Relaxed point defects in GaAlAg2O4 (P2/m)

Each is one defect in a periodic cell, named by the atoms that it adds and removes. Nearby atoms may have rearranged, and its site needn't be the most stable one. Unless it was free, the lattice is the bulk crystal's, which may come from another functional.

One O vacancy (Ag20Al10Ga10O39, charge +2), loosely relaxed in r2SCAN:
79
Lattice="6.7809 2.9302 -6.1663 -1.694 8.7907 6.1671 8.4797 2.9302 6.1686" pbc="T T T"
Ag 5.962 4.385 -3.092
Ag 8.487 5.83 -3.099
Ag 5.935 7.332 -3.072
O 3.381 3.015 -1.052
O 6.003 4.409 -0.996
O 11.054 4.376 -0.992
O 8.429 5.836 -0.991
O 5.999 7.357 -0.971
Al 2.638 1.64 -0.161
Ga 5.118 2.962 -0.006
Al 2.555 4.45 -0.019
Al 7.642 4.383 0.004
Ga 10.169 5.846 -0.013
Ga 5.095 5.875 -0.002
Al 7.641 7.276 -0.004
Ga 5.089 8.79 0.043
Ga 10.201 8.759 0.007
O 1.776 2.906 0.956
O 6.819 2.925 0.979
O 4.188 4.399 0.966
O 9.276 4.401 1.005
O 1.75 5.866 0.958
O 6.838 5.856 0.979
O 11.925 5.856 0.955
O 4.193 7.336 1.004
O 9.274 7.322 0.98
O 14.383 7.293 0.974
O 6.863 8.82 0.975
O 11.925 8.784 0.983
O 9.219 10.249 0.98
O 4.206 10.293 0.986
Ag 1.708 5.834 3.035
Ag 11.879 5.887 3.027
Ag 6.752 2.925 3.052
Ag 4.239 4.398 3.07
Ag 9.323 4.387 3.114
Ag 6.784 5.863 3.088
Ag 4.234 7.331 3.104
Ag 9.326 7.318 3.082
Ag 1.679 8.791 3.118
Ag 6.787 8.808 3.086
Ag 11.874 8.807 3.088
Ag 4.247 10.273 3.091
Ag 9.298 10.255 3.087
Ag 6.78 11.711 3.056
Ag 11.868 11.725 3.103
Ag 9.291 13.171 3.077
O 6.664 2.927 5.14
O 1.686 5.78 5.13
O 4.289 4.388 5.171
O 6.742 5.848 5.199
O 4.263 7.328 5.207
O 9.384 7.308 5.185
O 6.721 8.787 5.194
O 11.831 8.826 5.186
O 4.26 10.247 5.194
O 9.375 10.259 5.184
O 6.724 11.704 5.233
O 11.837 11.747 5.209
O 9.425 4.324 5.282
O -0.748 7.4 5.29
O 1.532 8.79 5.307
Ga 8.317 2.93 6.025
Al 0.943 7.153 6.017
Al 5.909 4.404 6.157
Ga 8.479 5.871 6.195
Al 5.935 7.326 6.176
Ga 3.389 8.789 6.213
Ga 8.475 8.792 6.166
Al 5.935 10.251 6.182
Al 11.026 10.272 6.169
Ga 8.461 11.71 6.185
Al 10.985 13.169 6.167
O 2.436 10.262 7.136
O 7.582 7.32 7.163
O 5.127 8.787 7.162
O 7.578 10.236 7.177
O 10.227 11.723 7.159
Ag 7.635 10.259 9.288

One O vacancy (Ag20Al10Ga10O39, charge +1, atomic moments summing to 0.6 μB), loosely relaxed in r2SCAN:
79
Lattice="6.7809 2.9302 -6.1663 -1.694 8.7907 6.1671 8.4797 2.9302 6.1686" pbc="T T T"
Ag 5.955 4.387 -3.086
Ag 8.482 5.827 -3.096
Ag 5.934 7.326 -3.077
O 3.37 2.995 -1.036
O 5.997 4.405 -0.986
O 11.064 4.383 -0.983
O 8.431 5.843 -0.984
O 5.994 7.345 -0.978
Al 2.621 1.618 -0.11
Ga 5.114 2.955 -0.001
Al 2.551 4.441 -0.017
Al 7.646 4.377 -0.01
Ga 10.17 5.846 -0.006
Ga 5.094 5.869 -0.003
Al 7.64 7.28 -0.005
Ga 5.089 8.787 0.034
Ga 10.197 8.766 0.001
O 1.77 2.937 0.954
O 6.828 2.925 0.978
O 4.187 4.402 0.97
O 9.275 4.396 1.002
O 1.749 5.867 0.959
O 6.839 5.851 0.976
O 11.924 5.859 0.959
O 4.191 7.33 0.997
O 9.278 7.32 0.977
O 14.358 7.32 0.977
O 6.86 8.787 0.967
O 11.924 8.788 0.975
O 9.245 10.238 0.974
O 4.183 10.265 0.988
Ag 6.758 11.715 2.923
Ag 1.703 5.837 3.042
Ag 11.879 5.88 3.039
Ag 6.762 2.925 3.066
Ag 4.238 4.393 3.071
Ag 9.324 4.387 3.119
Ag 6.785 5.866 3.082
Ag 4.235 7.332 3.097
Ag 9.323 7.326 3.079
Ag 1.679 8.791 3.123
Ag 6.785 8.813 3.083
Ag 11.87 8.804 3.084
Ag 4.247 10.267 3.096
Ag 9.292 10.262 3.085
Ag 11.864 11.723 3.096
Ag 9.287 13.169 3.083
O 1.676 5.799 5.138
O 6.702 2.927 5.165
O 4.294 4.389 5.172
O 6.74 5.857 5.191
O 4.272 7.33 5.197
O 9.38 7.317 5.18
O 6.723 8.786 5.194
O 11.826 8.818 5.186
O 4.265 10.246 5.2
O 9.378 10.258 5.187
O 6.73 11.708 5.196
O 11.833 11.737 5.201
O 9.42 4.332 5.284
O -0.752 7.391 5.289
O 1.538 8.791 5.31
Ga 8.364 2.93 6.116
Al 0.928 7.176 6.062
Al 5.92 4.402 6.155
Ga 8.479 5.872 6.19
Al 5.936 7.33 6.171
Ga 3.389 8.79 6.21
Ga 8.473 8.796 6.165
Al 5.942 10.258 6.166
Al 11.022 10.271 6.168
Ga 8.458 11.711 6.171
Al 10.995 13.17 6.168
O 2.459 10.272 7.138
O 7.581 7.324 7.158
O 5.131 8.789 7.158
O 7.576 10.242 7.173
O 10.223 11.72 7.157
Ag 7.632 10.259 9.29

One Ag vacancy (Ag19Al10Ga10O40, charge -1), relaxed in r2SCAN:
79
Lattice="6.7809 2.9302 -6.1663 -1.694 8.7907 6.1671 8.4797 2.9302 6.1686" pbc="T T T"
Ga 6.767 2.96 -6.129
Ag 8.432 5.831 -3.083
Ag 5.934 7.264 -3.081
O 3.337 2.935 -0.986
O 5.991 4.397 -0.969
O 11.069 4.388 -0.987
O 8.429 5.87 -0.979
O 5.994 7.335 -0.986
Al 2.55 1.471 -0.007
Ga 5.105 2.96 -0.043
Al 2.541 4.387 0.005
Al 7.602 4.397 -0.027
Ga 5.103 5.831 -0.041
Ga 10.173 5.859 0.001
Al 7.632 7.327 0.005
Al 12.748 7.321 0.025
Ga 5.087 8.79 0.001
O 1.752 2.922 0.982
O 6.848 2.912 0.987
O 4.17 4.395 0.991
O 9.264 4.394 0.973
O 11.918 5.847 0.979
O 1.746 5.859 0.979
O 6.848 5.879 0.988
O 4.194 7.311 0.967
O 9.278 7.33 0.989
O 14.357 7.32 0.97
O 6.838 8.795 0.98
O 11.922 8.793 0.98
O 4.181 10.246 0.984
O 9.277 10.259 0.981
O 6.847 11.725 0.981
Ag 4.23 1.466 3.07
Ag 6.782 2.92 3.082
Ag 4.232 4.389 3.089
Ag 9.336 4.399 3.077
Ag 1.689 5.85 3.086
Ag 6.784 5.868 3.083
Ag 11.917 5.887 3.082
Ag 4.241 7.331 3.072
Ag 9.337 7.323 3.098
Ag 1.706 8.799 3.078
Ag 6.78 8.804 3.087
Ag 11.915 8.76 3.084
Ag 4.241 10.315 3.079
Ag 9.327 10.254 3.084
Ag 6.74 11.75 3.082
Ag 11.874 11.704 3.081
O 6.719 2.91 5.177
O 4.303 4.394 5.194
O 9.4 4.395 5.174
O 1.646 5.865 5.194
O 6.719 5.876 5.178
O -0.801 7.339 5.199
O 4.291 7.328 5.18
O 9.37 7.309 5.203
O 1.65 8.79 5.185
O 6.733 8.792 5.194
O 11.808 8.783 5.185
O 9.378 10.247 5.188
O 4.302 10.252 5.174
O 6.732 11.714 5.186
O 11.816 11.713 5.187
Ga 8.462 5.826 6.21
Ga 3.399 5.86 6.169
Al 0.847 7.333 6.17
Al 5.937 7.321 6.165
Ga 3.396 8.799 6.161
Ga 8.479 8.778 6.175
Al 11.027 10.245 6.163
Al 5.937 10.257 6.17
Ga 8.472 11.718 6.164
Al 11.023 13.182 6.161
O 5.142 8.786 7.141
O 2.505 10.268 7.132
O 10.227 11.714 7.138
O 7.572 7.325 7.16
O 7.583 10.25 7.154
Ag 7.634 10.247 9.262

One Ga vacancy (Ag20Al10Ga9O40, charge -3), relaxed in r2SCAN:
79
Lattice="6.7809 2.9302 -6.1663 -1.694 8.7907 6.1671 8.4797 2.9302 6.1686" pbc="T T T"
Ag 5.928 4.393 -3.089
Ag 8.475 5.854 -3.071
O 3.381 2.96 -0.96
O 5.996 4.397 -0.977
O 11.022 4.374 -0.976
O 8.417 5.857 -0.965
O 5.986 7.312 -0.977
Al 2.494 1.42 0.007
Ga 5.092 2.934 0.002
Al 2.539 4.38 0.006
Al 7.628 4.395 0.007
Ga 5.083 5.882 -0.007
Ga 10.174 5.857 0.013
Al 7.619 7.342 0.005
Al 12.772 7.271 0
Ga 5.085 8.919 -0.012
O 1.771 2.939 1.003
O 6.846 2.929 0.984
O 4.196 4.413 0.992
O 9.251 4.383 0.995
O 1.754 5.863 0.982
O 6.832 5.855 0.983
O 11.88 5.851 1.003
O 4.184 7.318 0.958
O 9.258 7.31 1.007
O 6.847 8.783 0.991
O 11.89 8.813 0.966
O 4.071 10.116 1.043
O 9.308 10.242 0.964
O 7.041 11.721 1.039
O 14.251 7.453 1.06
Ag 4.238 1.464 3.082
Ag 6.779 2.925 3.105
Ag 4.239 4.397 3.101
Ag 9.327 4.384 3.103
Ag 1.694 5.862 3.096
Ag 6.782 5.853 3.086
Ag 11.867 5.855 3.104
Ag 4.239 7.337 3.056
Ag 9.325 7.31 3.109
Ag 1.696 8.792 3.061
Ag 6.782 8.793 3.08
Ag 11.87 8.786 3.07
Ag 4.236 10.262 3.062
Ag 9.326 10.251 3.064
Ag 6.784 11.721 3.06
O 6.523 2.925 5.126
O 9.493 4.532 5.121
O -0.686 7.194 5.105
O 4.257 4.405 5.201
O 1.675 5.837 5.201
O 6.717 5.865 5.175
O 4.307 7.338 5.16
O 9.38 7.33 5.207
O 1.684 8.796 5.162
O 6.732 8.792 5.182
O 11.81 8.785 5.184
O 9.367 10.235 5.173
O 4.314 10.265 5.169
O 6.717 11.719 5.18
O 11.793 11.709 5.163
Ga 8.48 5.728 6.177
Ga 3.393 5.858 6.167
Al 5.945 7.306 6.161
Al 0.793 7.374 6.165
Ga 3.39 8.792 6.153
Ga 8.481 8.765 6.173
Al 5.936 10.252 6.158
Al 11.025 10.267 6.159
Ga 8.472 11.714 6.163
Al 11.069 13.226 6.158
O 7.578 7.335 7.143
O 5.147 8.792 7.131
O 2.54 10.274 7.141
O 7.568 10.252 7.142
O 10.183 11.69 7.125
Ag 5.089 8.793 9.237
Ag 7.631 7.324 9.251
Ag 7.636 10.255 9.255

One Ga vacancy (Ag20Al10Ga9O40, charge -2, atomic moments summing to 1 μB), relaxed in r2SCAN:
79
Lattice="6.7809 2.9302 -6.1663 -1.694 8.7907 6.1671 8.4797 2.9302 6.1686" pbc="T T T"
Ag 5.937 4.388 -3.088
Ag 8.474 5.856 -3.072
O 3.38 2.957 -0.968
O 5.997 4.396 -0.977
O 11.027 4.374 -0.976
O 8.418 5.855 -0.962
O 5.986 7.311 -0.975
Al 2.502 1.425 0.006
Ga 5.093 2.935 0.001
Al 2.54 4.381 0.005
Al 7.627 4.395 0.009
Ga 5.083 5.881 -0.006
Ga 10.171 5.856 0.012
Al 7.619 7.34 0.005
Al 12.77 7.276 0.007
Ga 5.085 8.913 -0.02
O 1.77 2.936 0.998
O 6.845 2.926 0.988
O 4.196 4.41 0.993
O 9.251 4.382 1.004
O 11.881 5.849 1.006
O 1.752 5.861 0.982
O 6.831 5.855 0.991
O 4.183 7.321 0.965
O 9.258 7.313 1.012
O 6.843 8.786 0.992
O 11.888 8.815 0.967
O 4.077 10.131 1.043
O 9.302 10.248 0.964
O 7.022 11.725 1.031
O 14.252 7.454 1.063
Ag 4.239 1.464 3.082
Ag 6.762 2.928 3.107
Ag 4.234 4.401 3.102
Ag 9.337 4.401 3.107
Ag 1.691 5.864 3.095
Ag 6.782 5.852 3.089
Ag 11.876 5.857 3.102
Ag 4.24 7.337 3.057
Ag 9.324 7.31 3.109
Ag 1.688 8.79 3.064
Ag 6.782 8.795 3.077
Ag 11.873 8.784 3.071
Ag 4.227 10.246 3.058
Ag 9.33 10.246 3.064
Ag 6.802 11.719 3.058
O 6.542 2.922 5.135
O 9.487 4.517 5.123
O -0.687 7.193 5.102
O 4.262 4.4 5.201
O 1.676 5.833 5.198
O 6.722 5.861 5.174
O 4.306 7.335 5.153
O 9.381 7.327 5.201
O 1.683 8.799 5.159
O 6.733 8.793 5.174
O 11.812 8.787 5.184
O 9.368 10.238 5.172
O 4.313 10.267 5.161
O 6.719 11.722 5.177
O 11.794 11.711 5.168
Ga 8.479 5.735 6.186
Ga 3.392 5.859 6.166
Al 5.945 7.307 6.161
Al 0.794 7.371 6.158
Ga 3.393 8.792 6.154
Ga 8.481 8.767 6.172
Al 5.937 10.253 6.156
Al 11.024 10.266 6.16
Ga 8.471 11.713 6.164
Al 11.062 13.222 6.16
O 7.578 7.337 7.141
O 5.146 8.793 7.127
O 2.537 10.274 7.141
O 7.567 10.252 7.142
O 10.184 11.691 7.133
Ag 5.09 8.791 9.238
Ag 7.631 7.324 9.25
Ag 7.628 10.261 9.253

One Al vacancy (Ag20Al9Ga10O40, charge -3), relaxed in r2SCAN:
79
Lattice="6.7809 2.9302 -6.1663 -1.694 8.7907 6.1671 8.4797 2.9302 6.1686" pbc="T T T"
Ag 5.935 4.392 -3.057
Ag 8.475 5.871 -3.073
O 3.446 3.198 -1.063
O 6.01 4.408 -0.958
O 11.061 4.402 -0.985
O 8.432 5.835 -0.965
O 5.981 7.303 -0.99
Ga 0.086 0.033 0.008
Ga 4.997 2.899 -0.007
Al 2.54 4.382 0.008
Al 7.622 4.381 0.012
Ga 5.076 5.854 0.004
Ga 10.177 5.858 0.009
Al 7.63 7.299 0.001
Ga 5.093 8.798 0
O 6.863 2.938 0.972
O 4.191 4.439 1.016
O 9.283 4.391 0.988
O 1.738 5.945 0.972
O 6.841 5.851 0.992
O 11.912 5.852 0.987
O 9.28 7.301 0.995
O 14.349 7.321 1.017
O 4.19 7.35 0.993
O 6.835 8.716 0.963
O 11.918 8.776 0.998
O 4.16 10.245 0.961
O 9.279 10.211 1.005
O 1.631 3.199 1.076
O 6.724 11.455 1.065
Ag 4.248 1.469 3.086
Ag 6.781 2.932 3.084
Ag 4.236 4.399 3.1
Ag 9.316 4.393 3.084
Ag 1.695 5.863 3.084
Ag 6.784 5.86 3.109
Ag 11.87 5.874 3.092
Ag 4.236 7.332 3.102
Ag 9.331 7.324 3.089
Ag 1.697 8.782 3.075
Ag 6.781 8.79 3.064
Ag 11.872 8.793 3.107
Ag 4.237 10.261 3.06
Ag 9.322 10.26 3.083
Ag 6.782 11.711 3.079
O 9.146 4.4 5.097
O 1.759 8.523 5.089
O 6.7 2.924 5.196
O 4.296 4.39 5.2
O 1.652 5.778 5.196
O 6.706 5.874 5.21
O -0.801 7.285 5.154
O 4.314 7.309 5.2
O 9.371 7.37 5.169
O 6.733 8.807 5.172
O 11.816 8.868 5.208
O 4.3 10.26 5.156
O 9.369 10.282 5.177
O 6.737 11.73 5.183
O 11.809 11.732 5.178
Al 5.96 4.396 6.176
Ga 8.56 5.83 6.185
Ga 3.391 5.863 6.17
Al 0.851 7.341 6.161
Al 5.936 7.326 6.169
Ga 3.307 8.82 6.152
Ga 8.479 8.79 6.168
Al 5.91 10.256 6.161
Al 11.02 10.285 6.169
Ga 8.471 11.726 6.16
Al 11.027 13.203 6.158
O 7.557 7.344 7.137
O 5.164 8.78 7.126
O 7.574 10.264 7.138
O 10.217 11.748 7.134
O 2.725 10.253 7.239
Ag 7.634 7.321 9.236
Ag 5.086 8.795 9.227
Ag 7.632 10.255 9.238

One Al vacancy (Ag20Al9Ga10O40, charge -2, atomic moments summing to 1 μB), relaxed in r2SCAN:
79
Lattice="6.7809 2.9302 -6.1663 -1.694 8.7907 6.1671 8.4797 2.9302 6.1686" pbc="T T T"
Ag 5.944 4.391 -3.059
Ag 8.484 5.863 -3.075
O 3.445 3.188 -1.066
O 6.01 4.406 -0.966
O 11.062 4.403 -0.988
O 8.433 5.836 -0.967
O 5.982 7.306 -0.992
Ga 0.08 0.032 0.006
Ga 5.003 2.901 -0.005
Al 2.54 4.381 0.01
Al 7.624 4.382 0.01
Ga 5.078 5.855 0.005
Ga 10.175 5.857 0.009
Al 7.63 7.3 0.002
Ga 5.091 8.797 -0.001
O 6.86 2.939 0.97
O 4.19 4.435 1.012
O 9.282 4.39 0.991
O 1.738 5.944 0.97
O 6.839 5.85 0.993
O 11.909 5.852 0.993
O 4.188 7.348 0.996
O 9.279 7.301 1.003
O 14.349 7.32 1.021
O 6.832 8.718 0.969
O 11.915 8.778 1.004
O 4.16 10.247 0.969
O 9.277 10.216 1.008
O 1.628 3.2 1.079
O 6.725 11.464 1.068
Ag 6.781 2.933 3.084
Ag 4.235 4.402 3.098
Ag 9.303 4.397 3.084
Ag 1.695 5.863 3.084
Ag 6.779 5.862 3.109
Ag 11.872 5.887 3.093
Ag 4.231 7.338 3.102
Ag 9.33 7.326 3.091
Ag 1.687 8.79 3.077
Ag 6.78 8.789 3.065
Ag 11.874 8.794 3.106
Ag 4.228 10.262 3.062
Ag 9.322 10.258 3.081
Ag 6.779 11.697 3.078
O 9.154 4.397 5.098
O 1.763 8.522 5.088
O 6.703 2.923 5.198
O 4.296 4.389 5.2
O 1.652 5.779 5.199
O 6.708 5.872 5.212
O -0.8 7.288 5.158
O 4.314 7.309 5.198
O 9.374 7.365 5.165
O 6.736 8.805 5.167
O 11.819 8.865 5.202
O 4.301 10.262 5.151
O 9.371 10.282 5.169
O 6.74 11.731 5.177
O 11.811 11.733 5.178
Al 5.957 4.395 6.177
Ga 8.557 5.829 6.185
Ga 3.39 5.862 6.168
Al 0.851 7.341 6.16
Al 5.936 7.327 6.169
Ga 3.312 8.822 6.153
Ga 8.48 8.791 6.17
Al 5.913 10.257 6.16
Al 11.02 10.284 6.168
Ga 8.473 11.727 6.161
Al 11.026 13.202 6.16
O 7.557 7.344 7.139
O 5.162 8.782 7.125
O 7.574 10.265 7.137
O 10.216 11.747 7.137
O 2.716 10.256 7.239
Ag 7.639 7.316 9.236
Ag 5.091 8.793 9.227
Ag 7.633 10.253 9.24
Ag 2.566 10.257 9.252

One interstitial O atom (Ag20Al10Ga10O41, charge -2), loosely relaxed in r2SCAN:
81
Lattice="6.7809 2.9302 -6.1663 -1.694 8.7907 6.1671 8.4797 2.9302 6.1686" pbc="T T T"
Ga 6.777 2.929 -6.162
Ag 5.931 4.391 -3.11
O 3.31 2.975 -1.057
O 5.987 4.392 -1.011
O 8.411 5.838 -1.003
O 5.964 7.302 -1
O 11.078 4.414 -0.901
Al 2.539 1.46 -0.073
Ga 5.084 2.911 -0.063
Al 2.546 4.399 -0.041
Al 7.626 4.379 -0.016
Ga 5.078 5.856 -0.016
Ga 10.169 5.857 -0.008
Al 7.615 7.307 -0.045
Ga 5.074 8.784 0.027
O 4.086 1.598 0.899
O 1.73 2.942 0.921
O 4.187 4.401 0.934
O 9.26 7.302 0.927
O 6.807 8.756 0.928
O 11.932 8.787 0.95
O 9.162 10.103 0.89
O 6.838 2.938 0.959
O 9.253 4.394 0.98
O 1.769 5.836 0.969
O 6.83 5.847 0.952
O 11.932 5.89 0.981
O 4.194 7.299 1.026
O 14.362 7.341 0.961
O 4.196 10.282 1.034
O 6.814 11.723 0.953
O 10.216 11.699 2.531
Ag 1.651 2.94 3.038
Ag -0.795 4.356 3.047
Ag 4.235 4.46 3.043
Ag 1.699 5.847 3.039
Ag 11.868 5.894 3.05
Ag 9.318 7.249 3.036
Ag 6.728 8.737 3.022
Ag 4.087 1.727 3.125
Ag 6.76 2.886 3.074
Ag 9.31 4.373 3.065
Ag 6.772 5.833 3.053
Ag 4.218 7.35 3.139
Ag 1.718 8.812 3.121
Ag 11.84 8.849 3.061
Ag 9.148 9.967 3.121
Ag 4.24 10.258 3.143
Ag 6.817 11.71 3.06
O 1.601 5.805 5.105
O 9.389 7.331 5.143
O 6.793 8.789 5.109
O 6.732 2.927 5.2
O 4.297 4.395 5.159
O 9.355 4.397 5.155
O 6.737 5.854 5.156
O -0.824 7.319 5.177
O 4.298 7.339 5.22
O 1.57 8.789 5.171
O 11.818 8.816 5.181
O 4.308 10.246 5.222
O 6.747 11.724 5.176
O 9.401 10.256 5.257
O 11.843 11.73 5.296
Ga 3.385 5.871 6.096
Ga 8.488 5.867 6.131
Al 0.838 7.325 6.089
Al 5.95 7.337 6.114
Ga 8.495 8.799 6.147
Al 5.955 10.248 6.122
Al 5.935 4.405 6.155
Al 11.03 10.266 6.189
Ga 8.5 11.723 6.166
Al 11.029 13.189 6.2
Ga 3.433 8.779 6.775
O 7.615 7.315 7.1
O 5.358 8.79 7.085
O 7.601 10.273 7.134
O 10.239 11.73 7.201
Ag 7.712 10.292 9.234
Ag 5.45 8.811 9.325

One interstitial O atom (Ag20Al10Ga10O41, charge -1, atomic moments summing to 0.9 μB), loosely relaxed in r2SCAN:
81
Lattice="6.7809 2.9302 -6.1663 -1.694 8.7907 6.1671 8.4797 2.9302 6.1686" pbc="T T T"
Ag 5.923 4.396 -3.103
O 3.322 2.959 -1.037
O 5.985 4.391 -1.004
O 8.411 5.848 -1
O 5.962 7.309 -1.003
O 11.076 4.421 -0.93
Al 2.547 1.458 -0.056
Ga 5.084 2.912 -0.045
Al 2.547 4.396 -0.035
Al 7.626 4.389 -0.014
Ga 5.074 5.857 -0.011
Ga 10.166 5.862 -0.008
Ga 15.253 5.864 0.004
Al 7.613 7.312 -0.038
Ga 5.068 8.786 0.021
O 4.116 1.554 0.933
O 1.737 2.938 0.932
O 4.185 4.397 0.946
O 9.257 7.307 0.947
O 6.797 8.76 0.936
O 9.142 10.116 0.926
O 6.842 2.941 0.967
O 9.26 4.396 0.977
O 1.761 5.849 0.959
O 6.826 5.853 0.957
O 11.926 5.887 0.977
O 4.184 7.309 1.015
O 14.359 7.342 0.966
O 11.926 8.796 0.963
O 4.188 10.278 1.018
O 6.812 11.721 0.957
O 10.303 11.537 2.523
Ag 1.681 2.925 3.047
Ag 1.705 5.845 3.042
Ag 9.319 7.248 3.048
Ag 6.689 8.726 3.034
Ag 4.139 1.65 3.112
Ag 6.778 2.929 3.075
Ag -0.778 4.351 3.057
Ag 4.233 4.431 3.053
Ag 9.32 4.384 3.065
Ag 6.763 5.843 3.06
Ag 11.869 5.887 3.057
Ag 4.199 7.342 3.148
Ag 1.726 8.814 3.11
Ag 11.844 8.838 3.068
Ag 9.076 9.984 3.091
Ag 4.224 10.257 3.136
Ag 6.77 11.72 3.058
O 1.608 5.819 5.12
O 9.386 7.33 5.146
O 6.777 8.789 5.123
O 6.729 2.936 5.191
O 4.292 4.407 5.167
O 9.364 4.397 5.158
O 6.729 5.866 5.165
O -0.823 7.323 5.167
O 1.602 8.785 5.185
O 11.816 8.811 5.177
O 4.303 10.235 5.23
O 9.387 10.257 5.206
O 6.741 11.728 5.168
O 11.841 11.738 5.24
O 4.277 7.367 5.264
Ga 3.377 5.861 6.122
Ga 8.489 5.864 6.139
Al 0.824 7.323 6.096
Al 5.958 7.337 6.14
Ga 8.494 8.8 6.148
Al 5.963 10.266 6.126
Al 5.932 4.41 6.161
Al 11.028 10.266 6.165
Ga 8.5 11.731 6.153
Al 11.026 13.196 6.185
Ga 3.439 8.762 6.615
O 7.616 7.32 7.117
O 5.357 8.819 7.116
O 7.614 10.281 7.128
O 10.24 11.727 7.17
Ag 7.746 10.313 9.229
Ag 5.467 8.863 9.287

One interstitial Ag atom (Ag21Al10Ga10O40, charge +1), loosely relaxed in r2SCAN:
81
Lattice="6.7809 2.9302 -6.1663 -1.694 8.7907 6.1671 8.4797 2.9302 6.1686" pbc="T T T"
Ag 5.957 4.442 -3.109
O 3.338 2.918 -0.997
O 5.979 4.407 -1.025
O 11.065 4.373 -0.961
O 8.417 5.856 -1.005
O 5.976 7.32 -1.001
Ga 5.076 2.931 -0.083
Al 2.533 1.446 -0.009
Al 2.539 4.382 -0.004
Al 7.63 4.394 -0.031
Ga 10.167 5.849 -0.017
Ga 5.08 5.851 -0.011
Al 7.622 7.317 -0.02
Al 12.702 7.305 0.019
Ga 5.078 8.768 -0.003
Ga 10.165 8.773 -0.008
Al 7.618 10.232 -0.012
Ga 5.079 11.688 0.049
O 6.852 2.936 0.876
O 1.744 2.919 0.96
O 4.196 4.368 0.97
O 9.266 4.387 0.957
O 1.741 5.836 0.972
O 11.905 5.846 1.002
O 6.828 5.858 0.951
O 4.182 7.297 0.986
O 9.265 7.31 0.97
O 14.368 7.33 0.976
O 6.825 8.775 0.968
O 11.92 8.77 0.973
O 4.178 10.211 1.006
O 9.258 10.229 0.988
O 6.814 11.696 0.976
Ag 9.827 4.597 3.002
Ag 6.712 6.058 3.039
Ag 1.624 2.987 3.057
Ag -0.827 4.391 3.065
Ag 4.248 4.361 3.077
Ag 1.689 5.844 3.075
Ag 12.061 5.942 3.086
Ag 4.204 7.29 3.085
Ag 9.324 7.347 3.069
Ag 1.737 8.705 3.09
Ag 11.868 8.729 3.08
Ag 6.766 8.812 3.072
Ag 4.18 10.168 3.088
Ag 9.312 10.201 3.085
Ag 11.935 11.481 3.116
Ag 6.548 11.593 3.061
Ag 8.762 12.938 3.173
Ag 7.577 3.653 3.488
O 6.736 11.704 5.148
O 4.293 4.376 5.177
O 9.388 4.385 5.162
O 1.637 5.848 5.178
O 6.725 5.848 5.163
O -0.817 7.315 5.177
O 4.283 7.307 5.185
O 9.377 7.316 5.167
O 1.629 8.766 5.188
O 6.717 8.778 5.178
O 11.812 8.77 5.185
O 4.269 10.216 5.175
O 9.372 10.237 5.185
O 11.81 11.687 5.201
O 6.703 2.894 5.272
Ga 8.48 5.853 6.14
Al 5.939 10.244 6.131
Al 5.929 7.308 6.159
Ga 3.372 8.76 6.178
Ga 8.473 8.776 6.161
Al 11.016 10.229 6.172
Ga 8.471 11.702 6.176
Al 11.01 13.155 6.18
O 7.574 7.311 7.134
O 2.464 10.229 7.149
O 7.565 10.243 7.142
O 5.131 8.771 7.154
O 10.222 11.689 7.157
Ag 4.204 10.902 8.768
Ag 7.61 10.248 9.242

One interstitial Ga atom (Ag20Al10Ga11O40, charge +3), loosely relaxed in r2SCAN:
81
Lattice="6.7809 2.9302 -6.1663 -1.694 8.7907 6.1671 8.4797 2.9302 6.1686" pbc="T T T"
Ag 5.934 4.442 -3.082
Ag 5.977 7.314 -3.057
Ag 10.924 4.537 -2.95
Ag 8.448 5.895 -3.047
O 5.994 4.395 -0.983
O 6.005 7.336 -0.971
O 3.362 2.895 -0.935
O 11.066 4.395 -0.919
O 8.436 5.869 -0.947
Al 2.509 1.491 0.034
Ga 5.089 2.978 0.02
Al 2.542 4.4 0.039
Al 7.633 4.403 0.01
Ga 5.093 5.862 -0.015
Al 7.63 7.315 0.04
Al 12.72 7.317 0.012
Ga 10.176 8.74 0.034
Ga 5.094 8.788 0.01
Al 7.596 10.231 0.038
Ga 10.17 5.858 0.065
O 1.747 2.929 1.014
O 6.813 2.892 0.975
O 4.193 4.405 1.007
O 9.258 4.382 1.019
O 6.827 5.849 0.997
O 1.758 5.86 1.025
O 11.93 5.866 1.015
O 4.194 7.325 0.966
O 9.268 7.322 1.034
O 14.362 7.319 0.995
O 6.826 8.786 1.015
O 11.903 8.822 0.987
O 4.198 10.262 0.962
O 6.87 11.72 0.985
O 9.249 10.206 1.064
Ag 4.332 7.189 2.999
Ag 1.536 8.819 3.009
Ag 4.323 10.409 2.997
Ag 6.773 2.916 3.089
Ag 4.239 4.396 3.109
Ag 9.286 4.401 3.106
Ag 6.811 5.822 3.096
Ag 1.708 5.871 3.127
Ag 11.876 5.874 3.118
Ag 9.326 7.273 3.132
Ag 6.749 8.758 3.119
Ag 11.868 8.775 3.101
Ag 6.814 11.747 3.097
Ag 9.241 10.091 3.217
Ag 12.04 11.688 3.204
Ga 3.379 8.784 4.783
O 4.321 7.268 5.148
O 4.319 10.303 5.149
O 6.723 2.928 5.19
O 4.29 4.384 5.209
O 9.386 4.399 5.199
O 1.671 5.897 5.242
O 6.734 5.858 5.202
O -0.786 7.326 5.194
O 9.38 7.326 5.224
O 1.596 8.795 5.172
O 6.698 8.787 5.231
O 11.813 8.78 5.203
O 6.738 11.721 5.2
O 11.811 11.716 5.232
O 9.368 10.244 5.252
Ga 8.474 2.939 6.149
Ga 8.48 5.858 6.192
Al 5.972 7.296 6.181
Ga 8.488 8.778 6.238
Al 11.023 10.24 6.193
Al 5.971 10.276 6.178
Ga 8.47 11.721 6.199
Al 11.024 13.198 6.188
O 10.234 11.722 7.147
O 7.576 7.318 7.185
O 5.189 8.784 7.208
O 2.468 10.307 7.231
O 7.573 10.253 7.186
Ga 3.409 8.792 7.618
Ag 7.635 10.256 9.275
